Relaxed surfaces of Mn2OAu2S3 (P3m1)

Miller indices refer to the conventional cell with roughly a = 3.5 Å, c = 13.8 Å. A slab's termination, or an adsorbate's site, needn't be the most stable one. Unless it was free, the lattice is the bulk crystal's, which may come from another functional.

A (11-22) slab (28 Au, 28 Mn, 14 O and 42 S atoms), relaxed in r2SCAN with the first 44 atoms held:
112
Lattice="5.9524 0 0 0 28.483 0 0 0 27.0809" pbc="T T F"
S 1.984 4.98 11.583
O 0.992 12.18 11.603
S 1.984 19.221 11.583
O 0.992 26.422 11.603
Mn 2.976 12.972 11.8
Mn 2.976 27.213 11.8
Mn 0 6.291 11.91
Mn 0 20.533 11.91
S 4.96 0.108 12.143
S 4.96 14.349 12.143
S 3.968 7.6 12.235
S 3.968 21.842 12.235
Au 4.96 2.332 12.696
Au 4.96 16.573 12.696
Au 3.968 9.786 12.779
Au 3.968 24.028 12.779
S 4.96 4.565 13.251
O 3.968 11.766 13.271
S 4.96 18.807 13.251
O 3.968 26.007 13.271
Mn 0 12.557 13.468
Mn 0 26.799 13.468
Mn 2.976 5.877 13.577
Mn 2.976 20.118 13.577
S 1.984 13.935 13.81
S 1.984 28.176 13.81
S 0.992 7.185 13.903
S 0.992 21.427 13.903
Au 1.984 1.917 14.363
Au 0.992 9.371 14.446
Au 1.984 16.159 14.363
Au 0.992 23.613 14.446
S 1.984 4.151 14.919
O 0.992 11.351 14.938
S 1.984 18.392 14.919
O 0.992 25.593 14.938
Mn 2.976 12.142 15.135
Mn 2.976 26.384 15.135
Mn 0 5.462 15.245
Mn 0 19.703 15.245
S 4.96 13.52 15.478
S 4.96 27.761 15.478
S 3.968 6.771 15.57
S 3.968 21.012 15.57
S 2.431 1.303 7.369
S 2.431 15.544 7.369
Au 2.172 3.493 8.041
Au 2.172 17.734 8.041
S 1.984 5.817 8.09
S 1.984 20.059 8.09
S 5.524 0.783 8.532
S 5.524 15.024 8.532
Mn 0.065 7.003 8.676
S 4.172 8.434 8.668
Mn 0.065 21.245 8.676
S 4.172 22.675 8.668
Mn 3.448 14.211 8.807
Mn 3.448 28.452 8.807
Au 5.206 2.976 9.336
Au 5.206 17.218 9.336
Au 4.255 10.565 9.479
Au 4.255 24.806 9.479
S 4.95 5.25 9.877
O 4.152 12.623 9.918
S 4.95 19.492 9.877
O 4.152 26.865 9.918
Mn 3.053 6.721 10.04
Mn 3.053 20.962 10.04
Mn 0.02 13.426 10.251
Mn 0.02 27.668 10.251
S 1.988 0.472 10.542
S 1.109 8.011 10.549
S 1.988 14.713 10.542
S 1.109 22.253 10.549
Au 1.889 2.737 11.059
Au 1.024 10.194 11.106
Au 1.889 16.978 11.059
Au 1.024 24.435 11.106
Au 5.001 1.501 16.001
Au 4.119 8.978 16.021
Au 5.001 15.742 16.001
Au 4.119 23.219 16.021
O 4.106 11.005 16.547
O 4.106 25.247 16.547
S 4.88 3.715 16.571
S 4.88 17.956 16.571
Mn 0.016 11.806 16.727
Mn 0.016 26.047 16.727
Mn 2.932 4.956 17.117
Mn 2.932 19.198 17.117
S 1.927 13.154 17.208
S 1.927 27.395 17.208
S 0.992 6.339 17.256
S 0.992 20.581 17.256
Au 1.776 1.2 17.566
Au 0.844 8.554 17.583
Au 1.776 15.441 17.566
Au 0.844 22.795 17.583
O 0.883 10.564 17.906
O 0.883 24.806 17.906
Mn 2.726 11.006 17.98
Mn 2.726 25.248 17.98
S 1.862 3.286 18.524
Mn 5.912 4.618 18.51
S 1.862 17.528 18.524
Mn 5.912 18.859 18.51
Au 3.833 8.055 18.986
Au 3.833 22.297 18.986
S 4.017 5.811 19.097
S 4.017 20.053 19.097
O 3.493 10.009 19.162
O 3.493 24.251 19.162

A (11-22) slab (28 Au, 28 Mn, 14 O and 42 S atoms), relaxed in r2SCAN with the first 38 atoms held:
112
Lattice="5.9524 0 0 0 28.483 0 0 0 25.8433" pbc="T T F"
S 3.968 8.429 10.801
S 3.968 22.671 10.801
Au 4.96 3.161 11.261
Au 3.968 10.615 11.344
Au 4.96 17.402 11.261
Au 3.968 24.857 11.344
S 4.96 5.394 11.817
O 3.968 12.595 11.836
S 4.96 19.636 11.817
O 3.968 26.836 11.836
Mn 0 13.386 12.033
Mn 0 27.628 12.033
Mn 2.976 6.706 12.143
Mn 2.976 20.947 12.143
S 1.984 0.522 12.376
S 1.984 14.764 12.376
S 0.992 8.015 12.468
S 0.992 22.256 12.468
Au 1.984 2.746 12.929
Au 1.984 16.988 12.929
Au 0.992 10.201 13.012
Au 0.992 24.442 13.012
S 1.984 4.98 13.484
O 0.992 12.18 13.504
S 1.984 19.221 13.484
O 0.992 26.422 13.504
Mn 2.976 12.972 13.701
Mn 2.976 27.213 13.701
Mn 0 6.291 13.81
Mn 0 20.533 13.81
S 4.96 0.108 14.043
S 4.96 14.349 14.043
S 3.968 7.6 14.136
S 3.968 21.842 14.136
Au 4.96 2.332 14.596
Au 4.96 16.573 14.596
Au 3.968 9.786 14.679
Au 3.968 24.028 14.679
S 3.582 9.329 7.089
S 3.582 23.57 7.089
Mn 5.586 8.251 7.26
Mn 5.586 22.493 7.26
S 4.926 1.566 7.65
S 4.926 15.808 7.65
Au 4.993 3.785 8.205
S 4.889 6.155 8.18
Au 4.993 18.026 8.205
S 4.889 20.397 8.18
Au 3.948 11.265 8.273
Au 3.948 25.507 8.273
Mn 3.002 7.577 8.715
Mn 3.002 21.819 8.715
Mn 5.842 0.038 9.026
S 1.946 1.175 8.976
Mn 5.842 14.279 9.026
S 1.946 15.417 8.976
S 1.006 8.834 9.056
O 4.215 13.145 9.06
S 1.006 23.076 9.056
O 4.215 27.387 9.06
Au 1.896 3.436 9.589
Au 1.896 17.678 9.589
Au 0.992 11.006 9.719
Au 0.992 25.247 9.719
S 1.97 5.756 10.019
S 1.97 19.997 10.019
Mn 5.908 7.055 10.346
O 0.972 12.99 10.261
Mn 5.908 21.296 10.346
O 0.972 27.232 10.261
Mn 2.994 13.786 10.4
Mn 2.994 28.027 10.4
S 4.889 0.954 10.915
S 4.889 15.196 10.915
O 4.067 11.795 14.994
O 4.067 26.036 14.994
S 4.923 4.569 15.115
S 4.923 18.811 15.115
Mn 0.039 12.629 15.269
Mn 0.039 26.871 15.269
Mn 2.972 5.807 15.63
Mn 2.972 20.049 15.63
S 1.989 13.998 15.74
S 1.989 28.24 15.74
S 0.981 7.025 15.94
S 0.981 21.267 15.94
Au 1.196 9.264 16.234
Au 1.196 23.506 16.234
Au 1.93 2.002 16.26
Au 1.93 16.244 16.26
O 1.223 11.332 16.578
O 1.223 25.573 16.578
Mn 3.031 12.201 16.833
Mn 3.031 26.443 16.833
S 1.989 4.166 17.021
S 1.989 18.407 17.021
Mn 5.862 5.219 17.229
Mn 5.862 19.461 17.229
S 4.999 13.479 17.341
S 4.999 27.72 17.341
Au 5.091 1.551 17.61
Au 3.921 8.845 17.614
Au 5.091 15.793 17.61
Au 3.921 23.087 17.614
S 3.951 6.596 17.651
S 3.951 20.837 17.651
Mn 5.683 11.117 17.834
Mn 5.683 25.358 17.834
O 3.8 10.873 17.98
O 3.8 25.114 17.98
S 4.968 3.638 18.506
S 4.968 17.88 18.506

A (11-23) slab (28 Au, 28 Mn, 14 O and 42 S atoms), relaxed in r2SCAN with the first 46 atoms held:
112
Lattice="5.9524 0 0 0 29.5014 0 0 0 26.2162" pbc="T T F"
S 1.984 3.207 11.026
S 1.984 13.053 11.031
S 4.96 17.957 11.026
S 4.96 27.804 11.031
Au 0.992 8.447 11.147
Au 3.968 23.198 11.147
Mn 0 4.473 11.499
Mn 2.976 19.223 11.499
Au 4.96 0.45 11.832
Au 1.984 15.2 11.832
O 0.992 10.359 11.86
O 3.968 25.109 11.86
S 3.968 5.736 11.97
S 0.992 20.487 11.97
Mn 2.976 11.123 12.145
Mn 0 25.874 12.145
S 4.96 2.606 12.636
S 4.96 12.453 12.641
S 1.984 17.357 12.636
S 1.984 27.203 12.641
Au 3.968 7.847 12.757
Au 0.992 22.598 12.757
Mn 2.976 3.872 13.109
Mn 0 18.623 13.109
Au 4.96 14.6 13.442
Au 1.984 29.351 13.442
O 3.968 9.758 13.47
O 0.992 24.509 13.47
S 0.992 5.136 13.58
S 3.968 19.887 13.58
Mn 0 10.522 13.755
Mn 2.976 25.273 13.755
S 1.984 2.006 14.246
S 4.96 16.756 14.246
S 1.984 11.852 14.251
S 4.96 26.603 14.251
Au 0.992 7.246 14.367
Au 3.968 21.997 14.367
Mn 0 3.272 14.719
Mn 2.976 18.022 14.719
O 0.992 9.158 15.08
Au 1.984 13.999 15.052
O 3.968 23.908 15.08
Au 4.96 28.75 15.052
S 3.968 4.535 15.19
S 0.992 19.286 15.19
S 0.867 7.568 7.063
S 3.843 22.319 7.063
S 2.083 14.121 8.036
S 5.059 28.872 8.036
Au 1.016 9.471 8.236
Au 3.992 24.222 8.236
Mn 5.748 6.131 8.348
Mn 2.772 20.882 8.348
S 3.638 6.959 8.434
S 0.662 21.71 8.434
Au 5.145 1.516 8.864
Au 2.169 16.266 8.864
O 1.257 11.286 9.111
Mn 2.971 12.347 9.143
O 4.234 26.036 9.111
Mn 5.947 27.097 9.143
S 5.029 3.867 9.22
S 2.053 18.618 9.22
S 4.99 13.539 9.335
S 2.014 28.29 9.335
Au 3.872 8.98 9.491
Au 0.896 23.731 9.491
Mn 3.044 5.12 9.829
Mn 0.067 19.871 9.829
Au 1.903 0.937 10.304
O 4.012 10.911 10.279
Au 4.879 15.687 10.304
O 1.035 25.661 10.279
S 1.006 6.321 10.353
S 3.982 21.071 10.353
Mn 0.036 11.722 10.541
Mn 3.012 26.473 10.541
Mn 2.989 10.042 15.322
Mn 0.013 24.793 15.322
Au 4.107 6.706 15.775
Au 1.131 21.457 15.775
S 4.961 1.394 15.916
S 4.978 11.403 15.943
S 1.984 16.145 15.916
S 2.002 26.154 15.943
Mn 2.889 2.596 16.41
Mn 5.865 17.347 16.41
O 4.08 8.665 16.481
O 1.103 23.415 16.481
Au 5.264 13.524 16.821
Au 2.288 28.275 16.821
S 0.887 3.798 16.908
Mn 5.912 9.46 16.857
S 3.863 18.549 16.908
Mn 2.936 24.211 16.857
Au 0.803 6.02 17.24
Au 3.78 20.771 17.24
S 1.921 10.606 17.55
S 4.897 25.357 17.55
Mn 2.564 8.228 17.681
Mn 5.541 22.978 17.681
O 0.68 7.976 17.847
O 3.656 22.726 17.847
Mn 0.054 0.575 17.851
S 2.312 0.838 17.89
Mn 3.03 15.326 17.851
S 5.288 15.589 17.89
Au 1.814 12.727 18.421
Au 4.791 27.478 18.421
S 1.771 14.693 19.571
S 4.747 29.444 19.571

A (10-10) slab (16 Au, 16 Mn, 8 O and 24 S atoms), relaxed in r2SCAN with the first 20 atoms held:
64
Lattice="3.4366 0 0 0 27.6413 0 0 0 25.1927" pbc="T T F"
Mn 0 7.337 11.108
Mn 0 13.794 11.108
Mn 0 21.158 11.108
Mn 0 27.615 11.108
S 1.718 1.393 12.1
Au 1.718 3.684 12.1
S 1.718 5.986 12.1
S 1.718 15.214 12.1
Au 1.718 17.505 12.1
S 1.718 19.807 12.1
S 0 8.686 13.092
Au 0 10.939 13.092
O 0 12.979 13.092
S 0 22.507 13.092
Au 0 24.759 13.092
O 0 26.799 13.092
Mn 1.718 7.337 14.084
Mn 1.718 13.794 14.084
Mn 1.718 21.158 14.084
Mn 1.718 27.615 14.084
S 0 8.378 6.836
S 0 22.198 6.836
Au 0 10.556 7.503
Au 0 24.377 7.503
O 0 12.556 7.906
O 0 26.377 7.905
Mn 1.718 7.286 7.992
Mn 1.718 21.107 7.992
Mn 1.718 13.435 8.385
Mn 1.718 27.256 8.385
S 0 1.276 9.032
S 0 5.917 8.978
S 0 15.097 9.032
S 0 19.737 8.978
Au 0 3.591 9.203
Au 0 17.412 9.203
S 1.718 8.61 10.114
S 1.718 22.431 10.114
Au 1.718 10.842 10.391
Au 1.718 24.662 10.391
O 1.718 12.888 10.484
O 1.718 26.708 10.484
S 0 1.461 14.894
Au 0 3.736 14.902
S 0 15.281 14.894
Au 0 17.557 14.902
S 0 6.014 15.044
S 0 19.835 15.044
O 1.718 12.99 16.001
O 1.718 26.811 16.001
Au 1.718 10.905 16.127
Au 1.718 24.726 16.127
S 1.718 8.621 16.347
S 1.718 22.442 16.347
Mn 0 0.139 16.873
Mn 0 13.959 16.873
Mn 0 7.137 17.216
Mn 0 20.958 17.216
Au 1.718 3.586 17.849
Au 1.718 17.407 17.849
S 1.718 1.257 18.075
S 1.718 15.078 18.075
S 1.718 5.9 18.227
S 1.718 19.721 18.227

A (11-20) slab (28 Au, 28 Mn, 14 O and 42 S atoms), relaxed in r2SCAN:
112
Lattice="5.9524 0 0 0 27.6413 0 0 0 24.5899" pbc="T T F"
S 1.885 5.836 6.922
S 4.028 8.617 6.857
S 1.887 19.657 6.922
S 4.03 22.437 6.857
Mn 0.014 7.264 7.081
Mn 0.016 21.084 7.081
S 1.828 1.193 7.165
S 1.83 15.014 7.165
Au 1.714 3.538 7.375
Au 1.716 17.359 7.375
Au 4.182 10.794 7.526
Au 4.183 24.614 7.526
Mn 5.899 13.74 7.695
Mn 5.896 27.561 7.695
O 4.215 12.828 7.826
O 4.213 26.648 7.826
Mn 2.978 7.3 8.567
Mn 2.98 21.121 8.567
S 1.084 8.689 8.719
S 1.085 22.51 8.719
S 4.929 6.028 8.831
S 4.931 19.848 8.831
Mn 2.947 13.806 8.984
Mn 2.945 27.627 8.984
S 4.859 1.5 9.058
Au 5.046 3.76 9.051
Au 1.056 10.907 9.067
S 4.861 15.32 9.058
Au 5.048 17.581 9.051
Au 1.056 24.727 9.067
O 0.991 12.941 9.263
O 0.989 26.762 9.263
Au 1.954 3.777 10.478
S 2.054 6.088 10.471
Mn 0.056 7.416 10.486
S 3.989 8.692 10.484
Au 1.956 17.598 10.478
S 2.056 19.909 10.471
Mn 0.058 21.237 10.486
S 3.991 22.513 10.484
S 1.94 1.474 10.608
S 1.942 15.294 10.608
Mn 5.888 0.069 10.706
Au 3.958 10.955 10.655
O 3.895 13.031 10.715
Mn 5.89 13.89 10.706
Au 3.958 24.776 10.655
O 3.893 26.852 10.715
Mn 2.921 0.054 12.295
S 4.932 1.528 12.295
Au 5.143 3.812 12.295
S 5.103 6.105 12.295
Mn 3.042 7.406 12.295
S 0.983 8.722 12.295
Au 0.882 10.974 12.295
O 0.841 13.043 12.295
Mn 2.923 13.874 12.295
S 4.934 15.348 12.295
Au 5.145 17.632 12.295
S 5.105 19.925 12.295
Mn 3.043 21.227 12.295
S 0.985 22.542 12.295
Au 0.881 24.795 12.295
O 0.839 26.863 12.295
Mn 5.888 0.069 13.884
Au 3.958 10.955 13.935
O 3.895 13.031 13.875
Mn 5.89 13.89 13.884
Au 3.958 24.776 13.935
O 3.893 26.852 13.875
S 1.94 1.474 13.982
S 1.942 15.294 13.982
Au 1.954 3.777 14.112
S 2.054 6.088 14.119
Mn 0.056 7.416 14.104
S 3.989 8.692 14.106
Au 1.956 17.598 14.112
S 2.056 19.909 14.119
Mn 0.058 21.237 14.104
S 3.991 22.513 14.106
O 0.991 12.941 15.327
O 0.989 26.762 15.326
S 4.859 1.5 15.532
Au 5.046 3.76 15.539
Au 1.056 10.907 15.523
S 4.861 15.32 15.532
Au 5.048 17.581 15.539
Au 1.056 24.727 15.523
Mn 2.947 13.806 15.606
Mn 2.945 27.627 15.606
S 4.929 6.028 15.759
S 4.931 19.848 15.759
S 1.084 8.689 15.871
S 1.085 22.51 15.871
Mn 2.978 7.3 16.023
Mn 2.98 21.121 16.023
O 4.215 12.828 16.764
O 4.213 26.648 16.764
Mn 5.899 13.74 16.895
Mn 5.896 27.561 16.895
Au 4.182 10.794 17.064
Au 4.183 24.614 17.064
Au 1.714 3.538 17.215
Au 1.716 17.359 17.215
S 1.828 1.193 17.425
S 1.83 15.014 17.425
Mn 0.014 7.264 17.509
Mn 0.016 21.084 17.509
S 1.885 5.836 17.668
S 4.028 8.617 17.733
S 1.887 19.657 17.668
S 4.03 22.437 17.733
